Relaxed crystal structures

WFePt2 (P4/mmm), relaxed in r2SCAN:
{"group": "P4/mmm", "cell": {"a": 3.826, "c": 3.974}, "sites": [["Fe", "1a", 0, 0, 0], ["W", "1c", 0.5, 0.5, 0], ["Pt", "2e", 0, 0.5, 0.5]]}

FeNi2Pt3 (Cmmm), relaxed in r2SCAN:
{"group": "Cmmm", "cell": {"a": 3.853, "b": 11.494, "c": 3.625}, "sites": [["Fe", "2a", 0, 0, 0], ["Ni", "4i", 0, 0.3362, 0], ["Pt", "2c", 0.5, 0, 0.5], ["Pt", "4j", 0, 0.1676, 0.5]]}

ScFePt2 (I4/mmm), relaxed in r2SCAN:
{"group": "I4/mmm", "cell": {"a": 4.043, "c": 7.591}, "sites": [["Fe", "2a", 0, 0, 0], ["Sc", "2b", 0, 0, 0.5], ["Pt", "4d", 0, 0.5, 0.25]]}

CrFePt2 (P4/mmm), relaxed in r2SCAN:
{"group": "P4/mmm", "cell": {"a": 3.913, "c": 3.712}, "sites": [["Fe", "1a", 0, 0, 0], ["Cr", "1c", 0.5, 0.5, 0], ["Pt", "2e", 0, 0.5, 0.5]]}
